Relaxed surfaces of Na9Ir8O24 (R-3)

Miller indices refer to the conventional cell with roughly a = 10.7 Å, c = 15.5 Å. A slab's termination, or an adsorbate's site, needn't be the most stable one. Unless it was free, the lattice is the bulk crystal's, which may come from another functional.

A (0001) slab (16 Ir, 18 Na and 48 O atoms), relaxed in RPBE with the first 41 atoms held:
82
Lattice="10.8606 0 0 -5.432 9.4052 0 0 0 25.1121" pbc="T T F"
Na -0.001 0.001 6.162
Na 5.431 3.135 7.054
Na -0.017 3.314 7.293
Na 2.568 7.732 7.293
Na -2.553 7.763 7.292
O 1.185 5.121 7.668
O -1.587 5.819 7.668
O 0.403 7.87 7.668
O 9.203 0.2 7.79
O 3.736 0.366 7.757
O 1.003 1.335 7.79
O 6.507 1.262 7.771
O 3.27 3.139 7.771
O 8.676 3.051 7.757
O 6.515 5.004 7.771
O 3.881 5.986 7.756
O 6.085 7.869 7.789
Ir 5.396 0.012 8.815
Ir 2.744 4.726 8.815
Ir 8.152 4.666 8.815
Ir 0 6.27 8.766
Ir 0 0 8.935
Ir 8.131 1.541 8.89
Ir 2.7 1.593 8.89
Ir 5.461 6.27 8.89
O 7 0.248 9.944
O 4.368 1.268 9.945
O 7.578 3.148 9.945
O 2.147 3.219 9.945
O -1.025 4.926 9.898
O 4.345 4.987 9.945
O 7.146 5.936 9.945
O 1.676 6.054 9.898
O -0.652 7.829 9.898
O 1.612 0.356 10.018
O 9.747 1.217 10.018
O 4.932 7.831 10.018
Na 5.431 3.135 10.963
Na 0.029 2.992 11.052
Na -2.852 7.885 11.051
Na 2.825 7.933 11.052
Na 0 6.27 11.561
Na 5.413 0.14 12.045
Na 2.847 4.649 12.045
Na 8.034 4.615 12.044
Na 0.002 0 12.13
O 6.509 1.889 13.149
O 3.814 2.825 13.149
O 5.971 4.691 13.149
O 1.057 1.854 13.17
O -1.608 2.895 13.178
O 0.657 4.719 13.223
O -1.671 6.477 13.223
O 3.728 6.564 13.178
O -4.352 7.564 13.17
O 1.016 7.614 13.223
O -2.118 9.351 13.178
O 3.297 9.392 13.17
Ir 2.728 1.549 14.23
Ir 8.157 1.586 14.23
Ir 5.409 6.269 14.23
Ir 0.021 3.133 14.289
Ir 5.431 3.135 14.258
Ir -2.726 7.822 14.289
Ir 2.707 7.855 14.289
Ir 0 6.27 14.353
O 2.158 0.001 15.332
O 7.598 0.045 15.335
O 4.362 1.845 15.317
O -1.078 1.867 15.332
O 1.672 2.804 15.335
O 7.083 2.854 15.317
O 4.848 4.706 15.317
O 7.023 6.556 15.335
O 4.353 7.537 15.332
O -0.505 4.678 15.41
O 1.632 6.628 15.41
O -1.126 7.504 15.41
Na 0.002 0 16.103
Na -2.698 4.719 16.085
Na 2.694 4.709 16.085
Na 0.006 9.383 16.085

A (0001) slab (16 Ir, 18 Na and 48 O atoms), relaxed in RPBE with the first 41 atoms held:
82
Lattice="10.8606 0 0 -5.432 9.4052 0 0 0 25.1121" pbc="T T F"
Na -2.685 4.718 6.513
Na 2.689 4.719 6.512
Na -5.429 9.404 6.503
Na 0.001 9.372 6.512
O -0.494 4.679 7.193
O 1.627 6.635 7.193
O -1.128 7.494 7.193
O 7.587 0.067 7.277
O 4.389 1.825 7.332
O -1.073 1.871 7.269
O 1.699 2.803 7.277
O 7.088 2.885 7.332
O 4.821 4.692 7.332
O 7.012 6.534 7.277
O 4.348 7.536 7.268
O -3.269 9.4 7.268
Ir 0.038 3.133 8.31
Ir 0.001 6.269 8.258
Ir -2.733 7.807 8.31
Ir 2.7 7.868 8.31
Ir 2.736 1.534 8.39
Ir 8.168 1.598 8.39
Ir 5.433 3.134 8.397
Ir 5.395 6.27 8.39
O 1.065 1.866 9.437
O -1.566 2.886 9.436
O 0.653 4.71 9.389
O -1.675 6.486 9.39
O 3.716 6.603 9.436
O -4.344 7.552 9.437
O 1.026 7.613 9.389
O -2.145 9.32 9.436
O 3.284 9.391 9.437
O 6.548 1.916 9.51
O 3.821 2.778 9.51
O 5.93 4.708 9.509
Na 0.003 -0.001 10.455
Na 5.405 0.142 10.544
Na 8.038 4.606 10.544
Na 2.854 4.654 10.543
Na 0.001 6.27 11.052
Na 0.026 2.976 11.491
Na -2.863 7.895 11.491
Na 2.841 7.936 11.491
Na 5.432 3.134 11.585
O 1.634 0.341 12.632
O 9.751 1.241 12.632
O 4.912 7.821 12.632
O 7.012 0.183 12.687
O 4.353 1.294 12.654
O 7.565 3.119 12.654
O 2.087 3.242 12.687
O -0.948 4.846 12.749
O 4.378 4.988 12.654
O 7.198 5.977 12.687
O 1.709 6.158 12.749
O -0.756 7.803 12.75
Ir 0.002 -0.001 13.699
Ir 8.119 1.519 13.725
Ir 2.691 1.616 13.725
Ir 5.487 6.268 13.725
Ir 5.366 0.009 13.788
Ir 8.172 4.639 13.788
Ir 2.758 4.754 13.788
Ir 0.001 6.269 13.86
O 9.205 0.204 14.841
O 1.009 1.332 14.841
O 6.486 1.251 14.82
O 3.274 3.164 14.819
O 6.536 4.988 14.82
O 6.083 7.866 14.841
O 3.731 0.401 14.857
O 8.65 3.027 14.857
O 3.916 5.974 14.856
O 1.219 5.158 14.955
O -1.57 5.77 14.955
O 0.354 7.88 14.955
Na -0.017 3.334 15.197
Na 2.552 7.72 15.197
Na -2.531 7.753 15.197
Na 5.432 3.134 15.554
Na -5.429 9.404 16.476

A (0001) slab with O added as an adsorbate (16 Ir, 18 Na and 49 O atoms), relaxed in RPBE with the first 41 atoms held:
83
Lattice="5.4286 9.4052 0 -10.8606 0 0 0 0 25.1121" pbc="T T F"
Na -2.685 4.718 6.513
Na 2.689 4.719 6.512
Na -5.429 9.404 6.503
Na 0.001 9.372 6.512
O -0.494 4.679 7.193
O 1.627 6.635 7.193
O -1.128 7.494 7.193
O -3.273 0.067 7.277
O -6.471 1.825 7.332
O -1.073 1.871 7.269
O -9.161 2.803 7.277
O -3.772 2.885 7.332
O -6.04 4.692 7.332
O -3.849 6.534 7.277
O 4.348 7.536 7.268
O -3.269 9.4 7.268
Ir 0.038 3.133 8.31
Ir 0.001 6.269 8.258
Ir -2.733 7.807 8.31
Ir 2.7 7.868 8.31
Ir -8.125 1.534 8.39
Ir -2.693 1.598 8.39
Ir -5.427 3.134 8.397
Ir -5.466 6.27 8.39
O 1.065 1.866 9.437
O -1.566 2.886 9.436
O 0.653 4.71 9.389
O -1.675 6.486 9.39
O 3.716 6.603 9.436
O -4.344 7.552 9.437
O 1.026 7.613 9.389
O -2.145 9.32 9.436
O 3.284 9.391 9.437
O -4.313 1.916 9.51
O -7.039 2.778 9.51
O -4.93 4.708 9.509
Na -10.858 -0.001 10.455
Na -5.455 0.142 10.544
Na -2.823 4.606 10.544
Na -8.007 4.654 10.543
Na 0.001 6.27 11.052
Na 2.847 7.93 11.396
Na -2.852 7.88 11.52
Na 0.018 3.001 11.552
Na -5.439 3.146 11.603
O -6.482 1.248 12.617
O -1.091 1.243 12.645
O -3.284 3.125 12.641
O -8.717 3.236 12.629
O -3.788 0.13 12.72
O -9.201 0.3 12.692
O -1.014 4.911 12.708
O -6.501 5.008 12.665
O -3.71 5.972 12.692
O -5.988 7.837 12.671
O 1.701 6.172 12.757
O -0.734 7.799 12.765
Ir -2.717 1.542 13.725
Ir -8.11 1.608 13.706
Ir -5.42 9.393 13.743
Ir -8.123 4.736 13.776
Ir -2.711 4.657 13.783
Ir -5.393 6.263 13.751
Ir -0.042 9.391 13.794
Ir -0.033 6.25 13.866
Na 2.57 7.778 14.51
O -1.652 0.23 14.84
O -4.366 1.275 14.791
O -9.883 1.474 14.821
O -2.172 3.057 14.828
O -7.521 3.157 14.758
O -4.352 4.968 14.826
O -7.098 0.39 14.85
O 1.132 5.027 14.874
O -6.983 5.965 14.874
O -4.786 7.844 14.876
O -1.626 5.814 14.956
O 0.363 7.854 14.974
Na -2.544 7.822 15.485
Na -5.429 3.114 15.632
Na -0.098 3.363 15.815
O -9.81 1.332 16.268
Na 5.045 8.996 16.631

A (0001) slab with O added as an adsorbate (16 Ir, 18 Na and 49 O atoms), relaxed in RPBE with the first 41 atoms held:
83
Lattice="5.4286 9.4052 0 -10.8606 0 0 0 0 25.1121" pbc="T T F"
Na -2.685 4.718 6.513
Na 2.689 4.719 6.512
Na -5.429 9.404 6.503
Na 0.001 9.372 6.512
O -0.494 4.679 7.193
O 1.627 6.635 7.193
O -1.128 7.494 7.193
O -3.273 0.067 7.277
O -6.471 1.825 7.332
O -1.073 1.871 7.269
O -9.161 2.803 7.277
O -3.772 2.885 7.332
O -6.04 4.692 7.332
O -3.849 6.534 7.277
O 4.348 7.536 7.268
O -3.269 9.4 7.268
Ir 0.038 3.133 8.31
Ir 0.001 6.269 8.258
Ir -2.733 7.807 8.31
Ir 2.7 7.868 8.31
Ir -8.125 1.534 8.39
Ir -2.693 1.598 8.39
Ir -5.427 3.134 8.397
Ir -5.466 6.27 8.39
O 1.065 1.866 9.437
O -1.566 2.886 9.436
O 0.653 4.71 9.389
O -1.675 6.486 9.39
O 3.716 6.603 9.436
O -4.344 7.552 9.437
O 1.026 7.613 9.389
O -2.145 9.32 9.436
O 3.284 9.391 9.437
O -4.313 1.916 9.51
O -7.039 2.778 9.51
O -4.93 4.708 9.509
Na -10.858 -0.001 10.455
Na -5.455 0.142 10.544
Na -2.823 4.606 10.544
Na -8.007 4.654 10.543
Na 0.001 6.27 11.052
Na 2.856 7.89 11.407
Na 0.083 2.976 11.566
Na -5.514 3.241 11.646
Na -2.902 7.815 11.583
O -9.225 0.377 12.543
O -6.421 1.258 12.629
O -8.592 3.238 12.559
O -1.133 4.899 12.623
O -3.865 5.843 12.616
O -1.094 1.25 12.671
O -3.374 3.034 12.671
O -0.742 7.781 12.734
O -3.76 0.054 12.753
O 1.671 6.142 12.848
O -6.102 7.838 12.843
O -6.572 5.066 12.927
Ir -10.8 0.063 13.726
Ir -8.109 1.603 13.653
Ir -2.801 4.604 13.746
Ir -2.736 1.492 13.76
Ir -0.142 6.199 13.828
Ir -0.041 9.355 13.789
Ir 2.627 4.689 13.907
Ir -5.372 6.31 13.89
Na 2.548 7.836 14.444
O -9.766 1.388 14.72
O -7.093 0.408 14.822
O -2.262 3.046 14.845
O -7.602 3.1 14.827
O 0.825 4.799 14.766
O -1.771 5.834 14.846
O -4.512 7.958 14.782
O -1.566 0.299 14.93
O -4.354 1.172 14.862
O -4.372 4.944 14.875
O 0.278 7.779 14.966
O 3.057 5.788 15.514
O -6.542 6.513 15.477
Na -5.438 3.032 15.576
Na -0.169 3.022 15.63
Na -2.364 7.845 15.557
Na -5.951 8.47 16.506

A (0001) slab with O added as an adsorbate (16 Ir, 18 Na and 49 O atoms), relaxed in RPBE with the first 41 atoms held:
83
Lattice="5.4286 9.4052 0 -10.8606 0 0 0 0 25.1121" pbc="T T F"
Na -2.685 4.718 6.513
Na 2.689 4.719 6.512
Na -5.429 9.404 6.503
Na 0.001 9.372 6.512
O -0.494 4.679 7.193
O 1.627 6.635 7.193
O -1.128 7.494 7.193
O -3.273 0.067 7.277
O -6.471 1.825 7.332
O -1.073 1.871 7.269
O -9.161 2.803 7.277
O -3.772 2.885 7.332
O -6.04 4.692 7.332
O -3.849 6.534 7.277
O 4.348 7.536 7.268
O -3.269 9.4 7.268
Ir 0.038 3.133 8.31
Ir 0.001 6.269 8.258
Ir -2.733 7.807 8.31
Ir 2.7 7.868 8.31
Ir -8.125 1.534 8.39
Ir -2.693 1.598 8.39
Ir -5.427 3.134 8.397
Ir -5.466 6.27 8.39
O 1.065 1.866 9.437
O -1.566 2.886 9.436
O 0.653 4.71 9.389
O -1.675 6.486 9.39
O 3.716 6.603 9.436
O -4.344 7.552 9.437
O 1.026 7.613 9.389
O -2.145 9.32 9.436
O 3.284 9.391 9.437
O -4.313 1.916 9.51
O -7.039 2.778 9.51
O -4.93 4.708 9.509
Na -10.858 -0.001 10.455
Na -5.455 0.142 10.544
Na -2.823 4.606 10.544
Na -8.007 4.654 10.543
Na 0.001 6.27 11.052
Na -2.851 7.842 11.283
Na 0.018 3.046 11.543
Na -5.314 3.116 11.643
Na 2.854 7.854 11.56
O -3.73 0.301 12.575
O -0.935 1.218 12.626
O -3.069 3.167 12.564
O -6.501 4.957 12.584
O 1.684 5.937 12.629
O -9.077 0.125 12.731
O -6.401 1.267 12.699
O -8.717 3.1 12.698
O -5.917 7.802 12.666
O -3.592 6.028 12.754
O -0.618 7.796 12.78
O -0.951 4.985 12.952
Ir -2.591 1.553 13.665
Ir -5.411 6.199 13.699
Ir -5.286 0.035 13.758
Ir -8.062 1.523 13.753
Ir -8.095 4.644 13.751
Ir -5.351 9.34 13.76
Ir -2.691 4.638 13.88
Ir 0.171 6.313 13.95
Na -2.571 7.719 14.041
O -4.223 1.34 14.745
O -4.515 4.763 14.679
O -1.557 0.278 14.787
O -2.08 3.037 14.838
O -7.552 3.086 14.841
O -7.024 5.957 14.759
O 0.903 7.969 14.783
O -6.983 0.274 14.902
O -9.7 1.211 14.904
O 1.258 5.021 14.947
O -4.778 7.766 14.884
Na 0.097 3.136 15.444
O -2.285 5.748 15.461
O -1.054 6.481 15.498
Na -5.452 2.985 15.666
Na 2.959 7.818 15.668
Na -3.357 9.044 16.319

A (0001) slab with O2H added as an adsorbate (1 H, 16 Ir, 18 Na and 50 O atoms), relaxed in RPBE with the first 41 atoms held:
85
Lattice="5.4286 9.4052 0 -10.8606 0 0 0 0 25.1121" pbc="T T F"
Na -2.685 4.718 6.513
Na 2.689 4.719 6.512
Na -5.429 9.404 6.503
Na 0.001 9.372 6.512
O -0.494 4.679 7.193
O 1.627 6.635 7.193
O -1.128 7.494 7.193
O -3.273 0.067 7.277
O -6.471 1.825 7.332
O -1.073 1.871 7.269
O -9.161 2.803 7.277
O -3.772 2.885 7.332
O -6.04 4.692 7.332
O -3.849 6.534 7.277
O 4.348 7.536 7.268
O -3.269 9.4 7.268
Ir 0.038 3.133 8.31
Ir 0.001 6.269 8.258
Ir -2.733 7.807 8.31
Ir 2.7 7.868 8.31
Ir -8.125 1.534 8.39
Ir -2.693 1.598 8.39
Ir -5.427 3.134 8.397
Ir -5.466 6.27 8.39
O 1.065 1.866 9.437
O -1.566 2.886 9.436
O 0.653 4.71 9.389
O -1.675 6.486 9.39
O 3.716 6.603 9.436
O -4.344 7.552 9.437
O 1.026 7.613 9.389
O -2.145 9.32 9.436
O 3.284 9.391 9.437
O -4.313 1.916 9.51
O -7.039 2.778 9.51
O -4.93 4.708 9.509
Na -10.858 -0.001 10.455
Na -5.455 0.142 10.544
Na -2.823 4.606 10.544
Na -8.007 4.654 10.543
Na 0.001 6.27 11.052
Na -2.861 7.883 11.532
Na 2.839 7.929 11.53
Na 0.013 2.976 11.576
Na -5.441 3.134 11.61
O -9.253 0.328 12.614
O -1.125 1.191 12.604
O -6.508 1.27 12.649
O -3.3 3.12 12.65
O -8.721 3.215 12.639
O -3.847 0.198 12.686
O -1.023 4.912 12.702
O -6.492 4.987 12.68
O -3.71 5.974 12.715
O 1.678 6.09 12.727
O -5.963 7.812 12.669
O -0.703 7.802 12.731
Ir -2.74 1.52 13.718
Ir -8.174 1.604 13.703
Ir 5.424 9.403 13.718
Ir -2.703 4.645 13.787
Ir -8.126 4.726 13.782
Ir -0.015 6.249 13.843
Ir -5.398 6.263 13.764
Ir -0.059 9.398 13.783
O -1.667 0.216 14.819
O -7.142 0.343 14.818
O -9.841 1.339 14.765
O -4.379 1.261 14.811
O -2.142 3.045 14.792
O -7.573 3.137 14.796
O -4.343 4.968 14.84
O 1.132 5.038 14.886
O -1.611 5.828 14.931
O -7.005 5.968 14.864
O -4.828 7.868 14.866
O 0.412 7.851 14.928
Na -2.595 7.768 15.514
Na 2.585 7.751 15.472
Na -5.447 3.114 15.68
Na -0.085 3.393 16.029
Na -0.073 0.321 16.676
O -0.36 2.146 17.967
O -9.909 1.57 18.422
H 0.858 1.676 19.384
